Relaxed point defects in W2Be (I4/mcm)

Each is one defect in a periodic cell, named by the atoms that it adds and removes. Nearby atoms may have rearranged, and its site needn't be the most stable one. Unless it was free, the lattice is the bulk crystal's, which may come from another functional.

Cu in place of one W atom (Be16CuW31), relaxed in r2SCAN:
48
Lattice="5.7473 -5.7473 4.7335 5.7473 5.7473 4.7335 -5.7473 5.7473 4.7335" pbc="T T T"
W 1.918 -0.959 2.368
W 0.957 1.924 2.354
Be 0.002 0.015 3.537
Be -2.858 2.872 3.538
Be 2.88 2.87 3.548
W 4.838 -3.784 4.735
W 3.813 -0.963 4.735
W 1.918 0.962 4.735
W -0.963 1.909 4.735
W 4.8 1.89 4.735
W 0.984 3.855 4.735
W -1.909 4.789 4.735
W 3.84 4.775 4.735
Be 0.002 0.015 5.934
Be 5.765 -0.016 5.915
Be -2.858 2.872 5.932
Be 2.88 2.87 5.923
Be 5.751 5.741 5.909
Be -0.002 5.75 5.923
W 4.799 -1.92 7.088
W 1.918 -0.959 7.103
W 7.658 -0.965 7.113
W 3.851 0.975 7.102
W 0.957 1.924 7.117
W 6.708 1.913 7.098
W -0.948 3.827 7.117
W 4.79 3.832 7.106
W 1.911 4.782 7.091
W -1.897 6.723 7.102
W 3.835 6.707 7.055
W 0.961 7.661 7.106
Be 5.746 0.003 8.281
Be 2.861 2.89 8.29
Be 8.616 2.875 8.295
Be 0.018 5.732 8.289
W 1.914 0.937 9.469
W 7.65 0.964 9.469
W 4.767 1.923 9.469
W 6.699 3.84 9.469
Cu 1 3.87 9.469
W 3.845 4.821 9.469
W 1.948 6.715 9.469
W 0.967 9.572 9.469
Be 2.861 2.89 10.648
Be 8.616 2.875 10.643
W 4.79 3.832 11.832
W 3.835 6.707 11.883
Be 5.751 5.741 13.029

Cu in place of one Be atom (Be15CuW32), relaxed in r2SCAN:
48
Lattice="5.7473 -5.7473 4.7335 5.7473 5.7473 4.7335 -5.7473 5.7473 4.7335" pbc="T T T"
Cu 0 0 1.183
W 1.952 -0.998 2.388
W 0.998 1.952 2.388
Be 0 0 3.541
Be -2.867 2.88 3.55
Be 2.88 2.867 3.55
W 4.749 -3.796 4.713
W 3.837 -0.969 4.734
W 1.906 0.963 4.734
W -0.963 1.906 4.734
W 4.78 1.914 4.735
W 0.969 3.837 4.734
W 3.796 4.749 4.713
W -1.914 4.78 4.735
Be 2.863 -2.863 5.917
Be 0 0 5.917
Be 5.747 0 5.917
Be -2.863 2.863 5.917
Be 2.863 2.863 5.917
Be 0 5.747 5.917
W 4.78 -1.914 7.099
W 1.906 -0.963 7.1
W 7.658 -0.969 7.1
W 3.837 0.969 7.1
W 0.963 1.906 7.1
W 6.715 1.914 7.099
W -0.969 3.837 7.1
W 4.749 3.796 7.121
W 1.914 4.78 7.099
W -1.914 6.715 7.099
W 3.796 6.745 7.121
W 0.969 7.658 7.1
Be 0 0 8.293
Be 5.747 0 8.284
Be 2.867 2.88 8.284
Be 8.614 2.867 8.284
Be 0 5.747 8.284
W 1.952 0.998 9.446
W 0.998 9.543 9.446
W 7.661 0.968 9.468
W 4.779 1.91 9.467
W 0.968 3.833 9.468
W 6.71 3.841 9.468
W 3.841 4.785 9.468
W 1.91 6.716 9.467
Be 2.884 2.884 10.65
W 4.785 3.841 11.833
W 3.841 6.71 11.833
